Relaxed structures from a DFT study of gaseous SiH3(nBu); name: butylsilane

They can include metastable forms and fragments. An ion may have rearranged or come apart. Learned potentials proposed many of the starting structures.

The neutral form of SiH3(nBu) (4 C, 12 H and 1 Si atoms, singlet), relaxed in ωB97X-D3(BJ):
17
pbc="F F F"
Si 0.992 -2.435 -0.922
H -0.307 -3.164 -0.925
H 1.727 -2.807 0.319
H 1.788 -2.887 -2.095
C -1.175 1.947 1.363
C -0.36 1.443 0.174
C -0.117 -0.067 0.211
C 0.701 -0.586 -0.978
H -0.665 1.729 2.316
H -2.166 1.464 1.4
H -1.335 3.036 1.311
H 0.614 1.964 0.14
H -0.875 1.701 -0.769
H -1.09 -0.59 0.247
H 0.396 -0.328 1.155
H 0.192 -0.34 -1.927
H 1.681 -0.078 -1.018

The cation of SiH3(nBu) (4 C, 12 H and 1 Si atoms, charge +1, doublet), relaxed in ωB97X-D3(BJ):
17
pbc="F F F"
Si 0.924 -2.516 -0.761
H -0.456 -3.032 -0.776
H 1.64 -2.655 0.518
H 1.721 -2.773 -1.978
C -1.15 1.892 1.308
C -0.324 1.463 0.1
C -0.097 -0.132 0.195
C 0.702 -0.466 -1
H -0.635 1.681 2.256
H -2.14 1.412 1.321
H -1.302 2.982 1.238
H 0.661 1.951 0.085
H -0.838 1.683 -0.846
H -1.095 -0.594 0.203
H 0.423 -0.322 1.145
H 0.208 -0.426 -1.982
H 1.756 -0.149 -1.023
